Relaxed surfaces of ScZr4N4 (I4/m)

Miller indices refer to the conventional cell with roughly a = 7.3 Å, c = 4.6 Å. A slab's termination, or an adsorbate's site, needn't be the most stable one. Unless it was free, the lattice is the bulk crystal's, which may come from another functional.

A (310) slab (16 N, 4 Sc and 16 Zr atoms), relaxed in r2SCAN:
36
Lattice="4.5722 0 0 2.2861 11.4854 0 0 0 22.1085" pbc="T T F"
N 0 -0.001 7.555
N 4.572 4.585 7.551
N 2.286 6.904 7.576
Zr 2.286 9.187 7.642
N 4.572 9.191 7.558
Sc 4.572 2.264 7.654
Zr 2.286 4.739 7.664
Zr 4.572 11.329 7.748
Zr 4.572 6.959 7.753
N 4.572 2.292 9.838
Zr 4.572 4.56 9.8
N 2.286 0.001 9.889
Zr 4.572 0.064 9.91
N 2.286 4.596 9.858
N 4.572 6.899 9.875
Zr 2.286 2.34 10.007
Zr 2.286 6.806 9.969
Sc 4.572 9.178 9.963
Sc 2.286 4.604 12.146
Zr 4.572 6.977 12.14
Zr 4.572 11.443 12.101
Zr 4.572 2.233 12.199
N 2.286 2.296 12.22
N 2.286 6.883 12.233
N 4.572 0.005 12.271
Zr 2.286 9.222 12.308
N 4.572 9.187 12.251
Zr 2.286 2.453 14.361
Zr 2.286 6.823 14.356
Zr 4.572 9.043 14.445
Sc 4.572 0.033 14.455
Zr 4.572 4.596 14.467
N 4.572 6.879 14.533
N 4.572 2.298 14.553
N 2.286 4.591 14.551
N 2.286 9.197 14.558

A (310) slab with CO added as an adsorbate (1 C, 32 N, 1 O, 8 Sc and 32 Zr atoms), relaxed in r2SCAN with the first 36 atoms held:
74
Lattice="9.1443 0 0 2.2861 11.4854 0 0 0 22.1085" pbc="T T F"
N 0 -0.001 6.305
N 4.572 -0.001 6.305
N 4.572 4.585 6.301
N 9.144 4.585 6.301
N 2.286 6.904 6.326
N 6.858 6.904 6.326
N 4.572 9.191 6.308
N 9.144 9.191 6.308
Sc 4.572 2.264 6.404
Sc 9.144 2.264 6.404
Zr 2.286 4.739 6.414
Zr 6.858 4.739 6.414
Zr 2.286 9.187 6.392
Zr 6.858 9.187 6.392
Zr 4.572 6.959 6.503
Zr 9.144 6.959 6.503
Zr 4.572 11.329 6.498
Zr 9.144 11.329 6.498
N 2.286 0.001 8.639
N 6.858 0.001 8.639
N 4.572 2.292 8.588
N 9.144 2.292 8.588
N 2.286 4.596 8.608
Zr 4.572 4.56 8.55
N 6.858 4.596 8.608
Zr 9.144 4.56 8.55
N 4.572 6.899 8.625
N 9.144 6.899 8.625
Zr 4.572 0.064 8.66
Zr 9.144 0.064 8.66
Zr 2.286 6.806 8.719
Zr 6.858 6.806 8.719
Sc 4.572 9.178 8.713
Sc 9.144 9.178 8.713
Zr 2.286 2.34 8.757
Zr 6.858 2.34 8.757
Zr 9.139 11.447 10.844
Zr 4.578 2.232 10.933
Zr 9.129 2.239 10.93
Sc 2.293 4.609 10.898
Sc 6.845 4.615 10.888
Zr 4.572 6.965 10.88
Zr 9.155 6.971 10.885
Zr 4.583 11.442 10.938
N 0.001 0.01 11.022
N 4.578 0.012 11.026
N 2.283 2.295 10.969
N 6.847 2.304 10.982
N 2.296 6.888 10.991
N 6.858 6.885 10.987
Zr 2.283 9.219 11.041
N 4.573 9.182 11.018
Zr 6.863 9.218 11.042
N 9.143 9.191 11.006
Zr 2.26 2.413 13.086
Zr 6.85 2.476 13.114
Zr 2.303 6.841 13.114
Zr 6.851 6.83 13.099
Sc 9.148 0.051 13.198
Zr 4.542 4.613 13.242
Zr 9.159 4.606 13.196
Zr 9.145 9.031 13.185
N 6.929 9.118 13.232
Zr 4.586 9.156 13.233
Sc 4.463 0.04 13.279
C 2.238 0.073 13.303
N 4.581 2.328 13.28
N 9.103 2.337 13.271
N 2.289 4.624 13.316
N 6.844 4.596 13.28
N 4.567 6.898 13.29
N 9.15 6.881 13.278
N 2.275 9.191 13.291
O 5.09 10.869 14.44

A (001) slab (16 N, 4 Sc and 16 Zr atoms), relaxed in r2SCAN:
36
Lattice="7.264 0 0 0 7.264 0 0 0 21.8582" pbc="T T F"
N 5.083 0.732 7.471
N 0.732 2.181 7.471
N 6.532 5.083 7.471
N 2.181 6.532 7.471
Sc 0 0 7.555
Zr 2.799 1.347 7.602
Zr 5.917 2.799 7.602
Zr 1.347 4.465 7.602
Zr 4.465 5.917 7.602
N 2.913 1.461 9.749
N 5.803 2.913 9.749
N 1.461 4.351 9.749
N 4.351 5.803 9.749
Zr 5.022 0.781 9.822
Zr 0.781 2.242 9.822
Sc 3.632 3.632 9.786
Zr 6.483 5.022 9.822
Zr 2.242 6.483 9.822
Zr 2.851 1.39 12.036
Zr 5.874 2.851 12.036
Zr 1.39 4.413 12.036
Zr 4.413 5.874 12.036
Sc 0 0 12.072
N 5.093 0.719 12.109
N 0.719 2.171 12.109
N 6.545 5.093 12.109
N 2.171 6.545 12.109
Zr 4.979 0.833 14.256
Zr 0.833 2.285 14.256
Sc 3.632 3.632 14.303
Zr 6.431 4.979 14.256
Zr 2.285 6.431 14.256
N 2.9 1.451 14.387
N 5.813 2.9 14.387
N 1.451 4.364 14.387
N 4.364 5.813 14.387

A (001) slab with CO added as an adsorbate (1 C, 16 N, 1 O, 4 Sc and 16 Zr atoms), relaxed in r2SCAN with the first 18 atoms held:
38
Lattice="7.264 0 0 0 7.264 0 0 0 21.8582" pbc="T T F"
N 5.083 0.732 6.221
N 0.732 2.181 6.221
N 6.532 5.083 6.221
N 2.181 6.532 6.221
Sc 0 0 6.305
Zr 2.799 1.347 6.352
Zr 5.917 2.799 6.352
Zr 1.347 4.465 6.352
Zr 4.465 5.917 6.352
N 2.913 1.461 8.499
N 5.803 2.913 8.499
Sc 3.632 3.632 8.536
N 1.461 4.351 8.499
N 4.351 5.803 8.499
Zr 5.022 0.781 8.572
Zr 0.781 2.242 8.572
Zr 6.483 5.022 8.572
Zr 2.242 6.483 8.572
Zr 2.857 1.384 10.783
Zr 5.878 2.868 10.777
Zr 1.388 4.407 10.773
Zr 4.4 5.879 10.781
Sc 0.033 0.018 10.909
N 5.103 0.737 10.871
N 0.717 2.19 10.894
N 6.55 5.101 10.869
N 2.175 6.523 10.89
Zr 5.024 0.782 12.993
N 2.961 1.548 13.043
Zr 6.428 5.033 12.997
Zr 0.796 2.185 13.077
N 5.792 2.896 13.14
Sc 3.627 3.638 13.093
N 1.444 4.348 13.115
N 4.298 5.777 13.102
Zr 2.179 6.49 13.069
C 7.187 7.224 13.258
O 0.83 0.389 14.314

A (001) slab with CO added as an adsorbate (1 C, 16 N, 1 O, 4 Sc and 16 Zr atoms), relaxed in r2SCAN with the first 18 atoms held:
38
Lattice="7.264 0 0 0 7.264 0 0 0 21.8582" pbc="T T F"
N 5.083 0.732 6.221
N 0.732 2.181 6.221
N 6.532 5.083 6.221
N 2.181 6.532 6.221
Sc 0 0 6.305
Zr 2.799 1.347 6.352
Zr 5.917 2.799 6.352
Zr 1.347 4.465 6.352
Zr 4.465 5.917 6.352
N 2.913 1.461 8.499
N 5.803 2.913 8.499
Sc 3.632 3.632 8.536
N 1.461 4.351 8.499
N 4.351 5.803 8.499
Zr 5.022 0.781 8.572
Zr 0.781 2.242 8.572
Zr 6.483 5.022 8.572
Zr 2.242 6.483 8.572
Zr 2.867 1.4 10.77
Zr 5.864 2.867 10.77
Zr 1.4 4.397 10.77
Zr 4.397 5.864 10.77
Sc 0 0 10.907
N 5.078 0.719 10.884
N 0.719 2.186 10.884
N 6.545 5.078 10.884
N 2.186 6.545 10.884
C 0 0 12.96
Zr 5.041 0.79 13.018
Zr 0.79 2.223 13.018
Zr 6.474 5.041 13.018
Zr 2.223 6.474 13.018
N 2.907 1.465 13.135
N 5.799 2.907 13.135
Sc 3.632 3.632 13.098
N 1.465 4.357 13.135
N 4.357 5.799 13.135
O 0 0 14.342
